Relaxed structures from a DFT study of one Ta atom on free-standing monolayer 1H-MoSe2 with O in place of one Se of the upper face

They can include metastable forms and reference structures, such as a clean host or a free molecule. Learned potentials proposed many of the starting structures, and made any amorphous part.

A slab (Mo27OSe53Ta, net moment 3 μB), relaxed in r2SCAN+rVV10:
82
Lattice="14.8664 8.5831 0 -14.8664 8.5831 0 0 0 17" pbc="T T F"
Se -4.97 2.869 6.642
Se -1.622 3.005 6.597
Se 11.458 8.488 6.603
Se 4.942 2.87 6.717
Se -9.906 5.718 6.655
Se -6.605 5.738 6.653
Se 0.016 5.73 6.724
Se 3.291 5.691 6.728
Se 6.598 5.713 6.709
Se -3.308 5.765 6.673
Se -11.566 8.596 6.685
Se -8.253 8.599 6.676
Se -4.946 8.622 6.683
Se -1.649 8.595 6.708
Se 1.639 8.575 6.707
Se 4.928 8.554 6.684
Se 8.222 8.565 6.675
Se -0.014 11.45 6.716
Se 3.294 11.429 6.676
Se 6.595 11.433 6.654
Se -6.608 11.459 6.707
Se -3.284 11.47 6.727
Se -4.954 14.288 6.724
Se 1.64 14.299 6.684
Se 1.639 2.818 6.757
Se 14.745 8.651 6.803
Se -1.621 14.335 6.756
Mo -2.002 1.163 8.214
Mo -6.619 3.821 8.304
Mo -3.318 3.838 8.298
Mo -11.546 6.665 8.326
Mo -8.255 6.676 8.316
Mo -4.97 6.707 8.324
Mo -6.605 9.544 8.348
Mo 3.299 9.53 8.348
Mo 6.575 9.533 8.326
Mo 9.885 9.539 8.301
Mo 4.957 12.393 8.316
Mo 0.005 3.837 8.397
Mo 3.292 3.788 8.397
Mo 6.603 3.813 8.372
Mo -1.654 6.687 8.36
Mo 1.655 6.681 8.381
Mo 4.947 6.664 8.367
Mo 8.25 6.671 8.362
Mo -13.177 9.47 8.383
Mo -9.898 9.527 8.351
Mo 0 9.541 8.371
Mo -3.299 9.55 8.366
Mo -4.959 12.392 8.381
Mo -1.634 12.419 8.397
Mo 1.667 12.39 8.351
Mo -3.32 15.239 8.398
Mo 0.077 15.256 8.383
O 0.527 16.86 9.728
Se -4.978 2.875 9.965
Se -9.893 5.711 9.976
Se -6.612 5.72 9.97
Se -3.34 5.735 9.98
Se 3.302 5.711 10.04
Se 6.603 5.723 10.027
Se 0.001 5.756 10.038
Se -11.504 8.545 10.016
Se -8.245 8.566 9.995
Se -4.961 8.589 10.007
Se -1.656 8.586 10.026
Se 1.659 8.595 10.027
Se 4.948 8.583 10.008
Se 8.232 8.608 9.982
Se -9.904 11.423 10.031
Se -6.615 11.432 10.027
Se -3.295 11.45 10.039
Se 0.023 11.447 10.031
Se 3.326 11.439 9.996
Se 6.607 11.449 9.971
Se -4.984 14.286 10.04
Se 1.714 14.27 10.016
Se 1.627 2.783 10.059
Se -1.669 2.99 10.119
Se 11.446 8.533 10.118
Se -1.597 14.362 10.059
Ta -0.96 0.556 10.403

A slab (Mo27OSe53Ta, net moment 1 μB), relaxed in r2SCAN+rVV10:
82
Lattice="14.8664 8.5831 0 -14.8664 8.5831 0 0 0 17" pbc="T T F"
Se 0.098 17.052 6.44
Se -1.662 14.248 6.629
Se 1.694 14.217 6.627
Se 4.932 2.85 6.745
Se -6.598 5.695 6.742
Se -11.514 8.565 6.658
Se -8.259 8.574 6.728
Se -4.961 8.577 6.73
Se 11.509 8.583 6.651
Se -6.624 11.44 6.728
Se -3.316 11.419 6.706
Se 0.01 11.391 6.693
Se 3.333 11.389 6.713
Se 6.636 11.406 6.748
Se -4.972 14.291 6.709
Se 4.992 14.261 6.691
Se -4.914 2.871 6.8
Se -3.295 5.7 6.805
Se -0.012 5.701 6.817
Se 3.287 5.692 6.779
Se 6.6 5.714 6.759
Se 1.663 8.541 6.761
Se 4.976 8.547 6.764
Se -1.651 8.554 6.755
Se 8.292 8.591 6.778
Se -1.641 2.842 6.909
Se 1.557 2.853 6.852
Mo 13.387 9.277 8.18
Mo 0.032 15.221 8.218
Mo -13.236 9.347 8.284
Mo -1.637 12.379 8.334
Mo 1.662 12.363 8.34
Mo -3.273 15.249 8.319
Mo 3.313 15.222 8.311
Mo 3.297 3.786 8.408
Mo -8.264 6.658 8.377
Mo -4.978 6.693 8.405
Mo 4.952 6.651 8.43
Mo 8.279 6.661 8.403
Mo -9.927 9.508 8.385
Mo -6.615 9.535 8.385
Mo -3.308 9.539 8.388
Mo 0.005 9.528 8.394
Mo 3.319 9.516 8.404
Mo 6.621 9.516 8.424
Mo 9.964 9.542 8.435
Mo -8.265 12.379 8.402
Mo -4.951 12.392 8.373
Mo 4.964 12.372 8.375
Mo 8.256 12.382 8.422
Mo -3.339 3.843 8.517
Mo -1.65 6.694 8.463
Mo 1.645 6.668 8.454
Mo -0.059 3.921 8.576
O 0.055 16.937 9.372
Se -1.587 14.322 9.945
Se 1.629 14.308 9.949
Se -11.607 8.502 10.009
Se -8.272 8.567 10.037
Se 11.756 8.575 10.007
Se -6.598 11.441 10.044
Se 3.3 11.443 10.032
Se -3.285 11.462 10.022
Se 0.007 11.455 10.017
Se -4.898 14.306 10.022
Se 4.933 14.289 10.012
Se -6.634 5.726 10.06
Se 3.303 5.676 10.093
Se 6.626 5.7 10.066
Se -3.369 5.821 10.102
Se -4.971 8.609 10.052
Se -1.659 8.63 10.074
Se 1.662 8.604 10.074
Se 4.962 8.564 10.079
Se 8.299 8.56 10.073
Se -9.919 11.408 10.059
Se 6.591 11.433 10.067
Se 9.874 11.426 10.118
Se 1.567 2.692 10.223
Se 0.012 5.833 10.186
Ta -0.5 1.301 10.513
Se -1.813 3.314 10.56

A slab (Mo27OSe53Ta, net moment 3 μB), relaxed in r2SCAN+rVV10:
82
Lattice="14.8664 8.5831 0 -14.8664 8.5831 0 0 0 17" pbc="T T F"
Se -14.371 8.866 5.645
Ta 14.201 8.2 7.537
Se 11.618 8.581 7.931
Se -1.627 14.355 7.931
Se -1.617 2.802 8.008
Se 1.606 2.781 7.989
Se 4.929 2.846 8.001
Se -4.949 2.871 8.005
Se -9.926 5.73 8.006
Se -6.613 5.722 8.011
Se -3.296 5.695 8.016
Se -0.001 5.707 8.006
Se 3.284 5.69 8.009
Se 6.597 5.718 8.005
Se 9.91 5.722 7.991
Se -11.655 8.585 7.989
Se -8.297 8.583 8.009
Se -4.965 8.577 8.01
Se -1.653 8.575 8.009
Se 1.648 8.579 8.011
Se 4.945 8.579 8.011
Se 8.27 8.594 8.007
Se -6.617 11.438 8.005
Se -3.29 11.449 8.007
Se 0.011 11.446 8.005
Se 6.599 11.448 8.009
Se 3.283 11.465 8.016
Se 1.617 14.366 8.008
Mo 1.44 0.832 9.585
Mo 11.58 6.686 9.638
Mo -1.538 0.905 9.694
Mo -3.288 3.777 9.674
Mo -0.006 3.784 9.657
Mo 3.271 3.767 9.661
Mo 6.592 3.807 9.66
Mo -8.274 6.676 9.664
Mo -4.954 6.665 9.666
Mo -1.649 6.664 9.668
Mo 1.643 6.664 9.664
Mo 4.942 6.662 9.662
Mo 8.268 6.678 9.652
Mo -9.969 9.533 9.661
Mo -6.626 9.533 9.662
Mo -3.304 9.539 9.661
Mo -0.005 9.542 9.665
Mo 3.295 9.544 9.666
Mo 6.608 9.536 9.661
Mo 9.953 9.547 9.653
Mo -4.95 12.405 9.652
Mo -1.623 12.43 9.652
Mo 1.626 12.432 9.674
Mo 4.946 12.407 9.668
Mo 8.261 12.392 9.665
Mo 3.274 15.269 9.657
Mo 0.014 15.382 9.693
O 14.842 8.569 10.736
Se 1.596 2.739 11.29
Se 4.928 2.846 11.318
Se -9.931 5.737 11.319
Se -6.614 5.72 11.321
Se -3.299 5.701 11.321
Se 0.002 5.699 11.319
Se 3.285 5.686 11.316
Se 6.606 5.72 11.312
Se 9.929 5.733 11.3
Se -11.697 8.597 11.29
Se -8.301 8.586 11.316
Se -4.963 8.583 11.317
Se -1.656 8.58 11.321
Se 1.647 8.579 11.321
Se 4.951 8.577 11.317
Se 8.286 8.592 11.305
Se 11.618 8.563 11.325
Se -6.611 11.445 11.312
Se 6.602 11.443 11.321
Se 9.92 11.425 11.322
Se -3.283 11.464 11.305
Se -0.013 11.463 11.322
Se 3.287 11.459 11.321
Se -1.642 14.364 11.325
Se -1.61 2.838 11.355
Se 1.652 14.354 11.354

A slab (Mo27OSe53Ta, net moment 1 μB), relaxed in r2SCAN+rVV10:
82
Lattice="14.8664 8.5831 0 -14.8664 8.5831 0 0 0 17" pbc="T T F"
Se -2.124 3.087 5.689
Se 0.003 0.035 7.59
Ta -0.973 2.467 7.605
Se 1.633 2.84 7.84
Se -4.872 2.853 7.934
Se 4.966 2.871 7.914
Se -3.245 5.649 7.946
Se -9.888 5.707 7.893
Se -6.569 5.705 7.925
Se 3.301 5.724 7.939
Se 6.622 5.723 7.931
Se -11.55 8.588 7.858
Se -8.242 8.578 7.912
Se -4.925 8.555 7.936
Se -1.641 8.559 7.948
Se 1.654 8.555 7.944
Se 4.968 8.573 7.937
Se 8.283 8.584 7.934
Se 11.593 8.629 7.933
Se -6.584 11.434 7.924
Se -3.283 11.439 7.93
Se 0.007 11.424 7.917
Se 3.315 11.431 7.916
Se 6.644 11.432 7.926
Se -4.938 14.311 7.919
Se -1.644 14.304 7.893
Se 1.635 14.297 7.87
Se -0.022 5.673 7.962
Mo -11.574 6.681 9.516
Mo -13.291 9.465 9.462
Mo -9.925 9.535 9.55
Mo 0.006 15.382 9.472
Mo -3.185 3.731 9.586
Mo -6.568 3.804 9.587
Mo 3.292 3.796 9.573
Mo -4.923 6.642 9.595
Mo -8.249 6.667 9.565
Mo -1.633 6.651 9.613
Mo 1.652 6.651 9.615
Mo 4.962 6.661 9.593
Mo 8.28 6.673 9.588
Mo 13.313 9.415 9.609
Mo -6.593 9.523 9.579
Mo -3.286 9.534 9.594
Mo 0.01 9.531 9.595
Mo 3.311 9.532 9.587
Mo 6.626 9.529 9.589
Mo 9.944 9.535 9.59
Mo -8.245 12.389 9.576
Mo -4.934 12.4 9.58
Mo -1.621 12.414 9.571
Mo 1.651 12.408 9.556
Mo 4.969 12.395 9.566
Mo -3.277 15.269 9.571
Mo 0.032 3.809 9.689
O -14.797 8.561 10.511
Se 1.667 2.728 11.228
Se -4.893 2.858 11.24
Se -3.274 5.646 11.248
Se -9.93 5.733 11.202
Se -6.597 5.712 11.236
Se 3.31 5.68 11.25
Se 6.626 5.709 11.242
Se -11.64 8.577 11.167
Se -8.274 8.577 11.219
Se -4.94 8.564 11.243
Se 4.966 8.578 11.245
Se 8.285 8.582 11.248
Se -9.914 11.43 11.22
Se -6.59 11.434 11.234
Se 6.625 11.446 11.235
Se -3.273 11.463 11.238
Se 0.02 11.461 11.234
Se 3.305 11.464 11.225
Se -4.922 14.306 11.236
Se -1.567 14.386 11.192
Se 1.606 14.379 11.17
Se -1.581 2.735 11.284
Se 0.002 5.74 11.311
Se -1.644 8.581 11.257
Se 1.666 8.582 11.253
Se 11.598 8.566 11.263

A slab (Mo27OSe53Ta, net moment 3 μB), relaxed in r2SCAN+rVV10:
82
Lattice="14.8664 8.5831 0 -14.8664 8.5831 0 0 0 17" pbc="T T F"
Se 11.482 8.392 5.823
Se -14.761 8.595 7.548
Se -1.684 2.778 7.727
Se 1.704 2.84 7.714
Se -9.87 5.71 7.693
Se -6.581 5.71 7.717
Se -3.284 5.699 7.733
Se 0.025 5.681 7.73
Se 3.326 5.715 7.73
Se 6.631 5.74 7.75
Se 9.949 5.803 7.706
Se -11.473 8.586 7.655
Se -8.208 8.598 7.701
Se -4.919 8.589 7.709
Se -1.631 8.57 7.716
Se 1.659 8.578 7.721
Se 4.942 8.576 7.747
Se 3.32 11.437 7.717
Se 9.944 11.405 7.677
Se -9.872 11.458 7.713
Se -6.566 11.475 7.709
Se -3.271 11.478 7.709
Se 0.018 11.457 7.701
Se 1.688 14.294 7.668
Se -1.623 14.377 7.664
Se 8.19 8.595 7.756
Se 6.608 11.418 7.756
Mo 11.6 9.322 7.885
Mo -11.524 6.686 9.328
Mo 11.615 6.74 9.326
Mo -13.126 9.466 9.306
Mo -1.611 12.455 9.349
Mo 0.076 15.322 9.287
Mo -6.592 3.814 9.398
Mo -3.325 3.8 9.405
Mo 0.04 3.768 9.396
Mo 3.335 3.799 9.381
Mo -8.233 6.687 9.357
Mo -4.932 6.678 9.374
Mo -1.627 6.652 9.38
Mo 1.667 6.667 9.382
Mo 4.953 6.672 9.405
Mo 8.285 6.703 9.407
Mo -9.866 9.537 9.358
Mo 0.01 9.545 9.368
Mo 3.292 9.539 9.391
Mo 6.555 9.518 9.442
Mo -6.565 9.556 9.363
Mo -3.273 9.553 9.365
Mo -8.225 12.398 9.377
Mo -4.92 12.444 9.364
Mo 1.672 12.414 9.357
Mo 4.96 12.406 9.379
Mo 9.644 9.62 9.504
Ta -1.208 0.927 9.594
O -14.629 8.505 10.414
Se 11.593 8.707 10.83
Se 1.694 2.768 11.017
Se -9.898 5.746 11.013
Se -6.604 5.743 11.029
Se -3.289 5.728 11.039
Se 0.037 5.694 11.037
Se 6.629 5.708 11.044
Se 9.998 5.775 11.019
Se -11.524 8.563 11.011
Se -8.218 8.595 11.018
Se -4.922 8.601 11.023
Se -1.634 8.585 11.025
Se 1.639 8.583 11.039
Se -9.872 11.434 11.031
Se -6.555 11.466 11.025
Se -3.258 11.489 11.006
Se 0.013 11.477 11.013
Se 3.298 11.466 11.036
Se -1.58 14.41 10.98
Se 1.665 14.359 10.989
Se -4.99 2.938 11.122
Se -1.597 2.916 11.141
Se 3.307 5.699 11.05
Se 4.898 8.569 11.079
Se 6.593 11.467 11.054
Se 8.144 8.527 11.177

A slab (Mo27OSe53Ta, net moment 3 μB), relaxed in r2SCAN+rVV10:
82
Lattice="14.8664 8.5831 0 -14.8664 8.5831 0 0 0 17" pbc="T T F"
Se -14.647 8.483 6.622
Se -11.267 8.422 6.743
Se -1.672 3.094 6.899
Se -3.286 5.945 6.889
Se 0 5.902 6.887
Se 8.04 8.427 6.864
Se -8.147 8.535 6.942
Se 11.386 8.494 6.911
Se -9.935 11.388 6.936
Se 3.346 11.421 6.944
Se 1.739 14.249 6.896
Se 5.093 14.198 6.914
Se -1.611 14.35 6.915
Se 1.585 2.749 6.965
Se 6.515 5.632 6.953
Se -6.524 5.678 6.965
Se 3.248 5.67 6.96
Se 9.848 5.689 6.962
Se 4.887 8.528 6.97
Se -4.924 8.649 6.973
Se 1.652 8.63 6.964
Se -1.634 8.702 6.968
Se -6.618 11.434 6.954
Se 6.662 11.373 6.962
Se 10 11.362 7.034
Se -3.287 11.506 6.972
Se 0.023 11.49 6.953
Mo -12.853 9.179 8.432
Ta -0.344 1.476 8.513
Mo -11.414 6.606 8.532
Mo 0.108 15.306 8.494
Mo 3.263 3.73 8.589
Mo -0.003 4.123 8.595
Mo -3.261 4.213 8.625
Mo -8.177 6.623 8.602
Mo 4.889 6.607 8.623
Mo 8.131 6.601 8.619
Mo -4.922 6.741 8.634
Mo 1.635 6.722 8.622
Mo -1.636 6.808 8.632
Mo 9.562 9.219 8.614
Mo -9.842 9.447 8.57
Mo -6.579 9.549 8.624
Mo 3.292 9.543 8.626
Mo 6.55 9.456 8.626
Mo -3.281 9.615 8.637
Mo 0.021 9.608 8.629
Mo 11.83 10.276 8.6
Mo -8.303 12.327 8.613
Mo 5.017 12.334 8.606
Mo -4.983 12.395 8.622
Mo 1.709 12.402 8.594
Mo 8.293 12.353 8.623
Mo -1.61 12.475 8.609
Mo -3.313 15.2 8.589
O -14.542 8.479 9.535
Se 1.554 2.635 10.122
Se -9.963 11.356 10.246
Se 10.008 11.353 10.204
Se 5.034 14.24 10.247
Se -1.546 14.442 10.222
Se 1.71 14.352 10.196
Se -1.632 3.031 10.29
Se 3.242 5.635 10.264
Se 6.516 5.622 10.286
Se -6.552 5.684 10.277
Se 9.872 5.704 10.259
Se -11.419 8.436 10.281
Se -8.206 8.539 10.261
Se 4.886 8.526 10.284
Se 11.427 8.488 10.279
Se 1.654 8.626 10.29
Se -4.937 8.652 10.295
Se -1.626 8.703 10.301
Se -6.627 11.439 10.288
Se 6.647 11.387 10.278
Se -3.275 11.532 10.278
Se 0.036 11.525 10.271
Se 3.334 11.454 10.277
Se -3.281 5.933 10.376
Se 0.008 5.866 10.351
Se 8.054 8.426 10.378

A slab (Mo27OSe53Ta, net moment 3 μB), relaxed in r2SCAN+rVV10:
82
Lattice="14.8664 8.5831 0 -14.8664 8.5831 0 0 0 17" pbc="T T F"
Se -0.001 0.032 6.001
Se -11.507 8.547 6.029
Se 11.505 8.547 6.029
Se -4.954 2.873 6.109
Se -1.655 2.914 6.063
Se 1.652 2.914 6.063
Se 4.952 2.873 6.109
Se -6.6 5.727 6.119
Se -3.309 5.723 6.131
Se -0.001 5.736 6.125
Se 3.307 5.723 6.131
Se 6.597 5.727 6.119
Se -8.245 8.584 6.11
Se -4.949 8.59 6.13
Se -1.652 8.592 6.133
Se 1.65 8.591 6.133
Se 4.947 8.59 6.13
Se 8.243 8.584 6.11
Se -6.61 11.445 6.119
Se 6.608 11.445 6.119
Se -3.297 11.455 6.122
Se -0.001 11.458 6.121
Se 3.295 11.455 6.122
Se -4.97 14.294 6.101
Se -1.632 14.329 6.088
Se 1.63 14.329 6.088
Se 4.967 14.294 6.101
Mo -13.177 9.538 7.627
Mo 13.175 9.538 7.627
Mo -11.564 6.685 7.734
Mo 11.562 6.685 7.734
Mo -9.92 9.536 7.746
Mo 9.918 9.536 7.746
Mo -0.001 15.368 7.722
Mo -6.605 3.817 7.775
Mo -3.303 3.797 7.772
Mo -0.001 3.812 7.758
Mo 3.301 3.797 7.772
Mo 6.603 3.817 7.776
Mo -8.259 6.676 7.768
Mo -4.957 6.681 7.787
Mo -1.653 6.676 7.788
Mo 1.651 6.676 7.788
Mo 4.955 6.681 7.787
Mo 8.257 6.676 7.768
Mo -6.61 9.54 7.78
Mo 6.608 9.54 7.78
Mo -3.301 9.551 7.787
Mo -0.001 9.551 7.787
Mo 3.299 9.551 7.787
Mo -4.957 12.403 7.773
Mo -1.644 12.432 7.768
Mo 1.641 12.432 7.768
Mo 4.955 12.403 7.773
Se -9.928 5.734 9.415
Se -6.615 5.725 9.436
Se -3.308 5.711 9.436
Se -0.001 5.713 9.434
Se 3.305 5.711 9.436
Se 6.613 5.725 9.436
Se 9.926 5.734 9.415
Se -11.615 8.573 9.378
Se -8.28 8.585 9.423
Se -4.957 8.595 9.442
Se -1.652 8.593 9.445
Se 1.65 8.593 9.445
Se 4.955 8.595 9.442
Se 8.278 8.585 9.423
Se 11.613 8.573 9.379
Se -9.909 11.429 9.423
Se 9.907 11.429 9.423
Se -6.608 11.45 9.434
Se -3.292 11.476 9.434
Se -0.001 11.48 9.433
Se 3.29 11.476 9.434
Se 6.605 11.45 9.434
Se -1.615 14.392 9.397
Se 1.613 14.392 9.397
Se -1.618 2.816 9.46
Se 1.616 2.816 9.46
Ta -0.002 0.693 9.708
O -0.002 16.702 10.999

A slab (Mo27OSe53Ta, net moment 3 μB), relaxed in r2SCAN+rVV10:
82
Lattice="14.8664 8.5831 0 -14.8664 8.5831 0 0 0 17" pbc="T T F"
Se -14.771 8.55 5.672
Se -1.638 2.887 5.812
Se 11.436 8.54 5.81
Se 1.695 2.849 5.933
Se -4.941 2.88 5.979
Se 4.954 2.873 6.044
Se -9.896 5.712 6.021
Se -6.597 5.723 6.033
Se -3.294 5.695 6.013
Se 3.308 5.7 6.039
Se 6.6 5.713 6.042
Se -0.009 5.751 5.968
Se -11.54 8.587 5.975
Se -8.25 8.585 6.044
Se -1.653 8.587 6.036
Se 1.651 8.584 6.04
Se 8.229 8.579 6.007
Se -3.295 11.445 6.038
Se 0.006 11.44 6.029
Se 3.301 11.442 6.045
Se 6.61 11.441 6.034
Se -4.972 14.282 5.999
Se -1.62 14.302 5.962
Se 1.645 14.297 5.991
Se -4.946 8.576 6.052
Se 4.944 8.574 6.051
Se -6.605 11.435 6.053
Mo 13.25 9.444 7.248
Mo 1.567 0.923 7.532
Mo -3.207 3.731 7.608
Mo 0.007 3.749 7.557
Mo -11.579 6.684 7.642
Mo 11.594 6.71 7.58
Mo 9.941 9.544 7.605
Mo -0.005 15.396 7.557
Mo -6.582 3.808 7.673
Mo 3.263 3.787 7.684
Mo 6.608 3.814 7.709
Mo -4.935 6.648 7.689
Mo 1.643 6.649 7.67
Mo -8.258 6.672 7.692
Mo -1.645 6.652 7.668
Mo 4.951 6.661 7.706
Mo 8.27 6.679 7.673
Mo -9.932 9.537 7.68
Mo -6.603 9.53 7.711
Mo -3.292 9.54 7.702
Mo -0.002 9.538 7.695
Mo 3.295 9.535 7.706
Mo 6.611 9.535 7.691
Mo -4.942 12.408 7.691
Mo -1.632 12.431 7.671
Mo 1.638 12.42 7.684
Mo 4.958 12.4 7.693
O -0.103 0.158 8.584
Se 11.738 8.693 9.178
Se -4.859 2.839 9.292
Se 4.931 2.852 9.345
Se -3.25 5.614 9.308
Se -0.027 5.613 9.279
Se -9.938 5.737 9.333
Se -6.59 5.703 9.345
Se 3.277 5.698 9.346
Se 9.975 5.775 9.303
Se -11.672 8.593 9.268
Se -1.646 8.555 9.346
Se 1.637 8.553 9.349
Se 8.315 8.602 9.309
Se 6.632 11.446 9.344
Se -3.277 11.473 9.344
Se -0.004 11.467 9.345
Se -1.607 14.423 9.26
Se 1.582 14.405 9.282
Ta -0.935 2.001 9.448
Se 1.551 2.725 9.375
Se 6.627 5.73 9.356
Se -8.281 8.58 9.352
Se -4.936 8.558 9.357
Se 4.959 8.581 9.357
Se -6.59 11.449 9.36
Se 3.291 11.464 9.351
Se -1.953 2.908 11.328

A slab (Mo27OSe53Ta, net moment 3 μB), relaxed in r2SCAN+rVV10:
82
Lattice="14.8664 8.5831 0 -14.8664 8.5831 0 0 0 17" pbc="T T F"
Se 11.331 8.417 6.443
Se -1.676 3.135 6.598
Se -14.789 8.562 6.57
Se -4.941 2.907 6.704
Se -6.608 5.732 6.702
Se -11.5 8.555 6.681
Se -8.255 8.593 6.737
Se -4.961 8.633 6.725
Se -1.652 8.603 6.746
Se 8.205 8.561 6.689
Se 0.005 11.427 6.725
Se 3.313 11.401 6.714
Se 6.609 11.411 6.706
Se -6.643 11.458 6.746
Se -3.304 11.463 6.734
Se -4.989 14.261 6.706
Se -1.589 14.294 6.68
Se 1.678 14.27 6.699
Se 4.987 14.269 6.693
Se 4.89 2.861 6.796
Se 3.265 5.647 6.811
Se -0.004 5.726 6.812
Se 6.564 5.697 6.759
Se -3.321 5.796 6.756
Se 4.929 8.53 6.752
Se 1.645 8.551 6.769
Se 1.547 2.788 6.905
Mo 13.04 9.628 7.769
Mo 9.91 9.532 8.28
Mo -3.272 15.246 8.283
Mo 0.067 15.287 8.337
Mo 6.582 3.805 8.429
Mo -3.304 3.891 8.418
Mo 4.931 6.642 8.437
Mo -8.254 6.66 8.368
Mo -4.993 6.732 8.376
Mo -1.664 6.73 8.432
Mo 8.251 6.67 8.373
Mo -13.117 9.296 8.426
Mo -9.911 9.509 8.411
Mo -0.005 9.544 8.408
Mo 3.303 9.521 8.405
Mo 6.597 9.513 8.379
Mo -6.612 9.557 8.396
Mo -3.303 9.567 8.397
Mo -4.967 12.4 8.393
Mo -1.633 12.422 8.375
Mo 1.674 12.372 8.368
Mo 4.966 12.368 8.362
Mo 8.252 12.398 8.356
Mo 3.351 15.228 8.352
Mo 3.247 3.759 8.485
Mo -0.152 3.864 8.541
Mo 1.649 6.666 8.455
O 0.446 16.835 9.693
Se 11.754 8.682 9.818
Ta -0.71 1.218 9.868
Se -6.617 5.712 10.028
Se -3.381 5.827 10.048
Se 9.957 5.761 10
Se -8.24 8.559 10.045
Se 8.303 8.593 10
Se 3.319 11.439 10.04
Se 6.616 11.429 10.024
Se 9.897 11.421 9.991
Se -3.29 11.485 10.045
Se 0.008 11.469 10.041
Se 1.678 14.28 10
Se 4.976 14.265 10.021
Se -1.605 14.379 9.988
Se 3.286 5.686 10.121
Se 6.622 5.723 10.072
Se -0.017 5.8 10.13
Se -11.477 8.475 10.098
Se -4.965 8.622 10.053
Se -1.665 8.635 10.08
Se 1.651 8.603 10.08
Se 4.959 8.574 10.064
Se -9.924 11.405 10.097
Se -6.608 11.453 10.068
Se 1.534 2.687 10.154
Se -1.824 3.36 10.557

A slab (Mo27OSe53Ta, net moment 3 μB), relaxed in r2SCAN+rVV10:
82
Lattice="14.8664 8.5831 0 -14.8664 8.5831 0 0 0 17" pbc="T T F"
Se -1.697 3.263 6.613
Se 11.41 8.444 6.72
Se -6.618 5.751 6.833
Se -3.355 5.936 6.787
Se 9.863 11.433 6.83
Se 0.019 5.772 6.914
Se -11.494 8.507 6.894
Se 4.924 8.502 6.933
Se 8.179 8.517 6.87
Se -8.245 8.605 6.913
Se 1.653 8.555 6.934
Se -4.965 8.702 6.874
Se -1.642 8.664 6.89
Se 3.311 11.39 6.898
Se 6.586 11.381 6.86
Se -6.631 11.495 6.945
Se -3.285 11.516 6.937
Se 0.014 11.459 6.932
Se 1.692 14.29 6.941
Se 4.988 14.255 6.889
Se 4.897 2.842 7.006
Se 3.272 5.614 6.996
Se 6.572 5.685 6.969
Se -4.955 14.295 6.956
Se -1.555 14.346 6.976
Se 1.589 2.691 7.105
Se -0.149 0.147 7.28
Mo -2.283 1.486 8.149
Mo -3.363 4.042 8.404
Mo -8.23 6.66 8.532
Mo -4.99 6.776 8.495
Mo -1.68 6.755 8.529
Mo 9.834 9.456 8.495
Mo 4.979 12.34 8.54
Mo 8.231 12.404 8.475
Mo -0.151 3.891 8.589
Mo 4.924 6.624 8.629
Mo 1.639 6.657 8.612
Mo 8.242 6.672 8.599
Mo -9.881 9.48 8.617
Mo 0.008 9.549 8.579
Mo 3.306 9.501 8.582
Mo 6.592 9.49 8.559
Mo -6.598 9.579 8.571
Mo -3.297 9.592 8.562
Mo -8.283 12.382 8.638
Mo -4.956 12.417 8.61
Mo -1.617 12.426 8.61
Mo 1.704 12.357 8.581
Mo -3.262 15.249 8.583
Mo 3.398 15.201 8.595
Mo 3.239 3.731 8.681
Mo -12.958 9.233 8.738
Mo 0.15 15.187 8.689
Ta -0.501 1.067 9.774
Se -4.972 2.88 10.066
O 0.588 16.683 10.064
Se -6.582 5.712 10.159
Se -0.065 5.781 10.24
Se -3.379 5.853 10.156
Se -8.188 8.545 10.227
Se -4.953 8.629 10.208
Se -1.663 8.621 10.222
Se 1.647 8.579 10.249
Se 4.951 8.559 10.247
Se 8.253 8.584 10.241
Se 11.675 8.642 10.179
Se 0.032 11.439 10.247
Se 3.352 11.398 10.23
Se 6.644 11.422 10.184
Se 5.049 14.224 10.213
Se 1.459 2.693 10.339
Se -1.877 3.164 10.266
Se 3.257 5.672 10.297
Se 6.602 5.712 10.282
Se 9.933 5.752 10.251
Se -9.926 11.389 10.295
Se -6.602 11.45 10.27
Se -3.285 11.469 10.253
Se 1.789 14.185 10.289
Se -1.599 14.334 10.281
Se -11.342 8.419 10.387
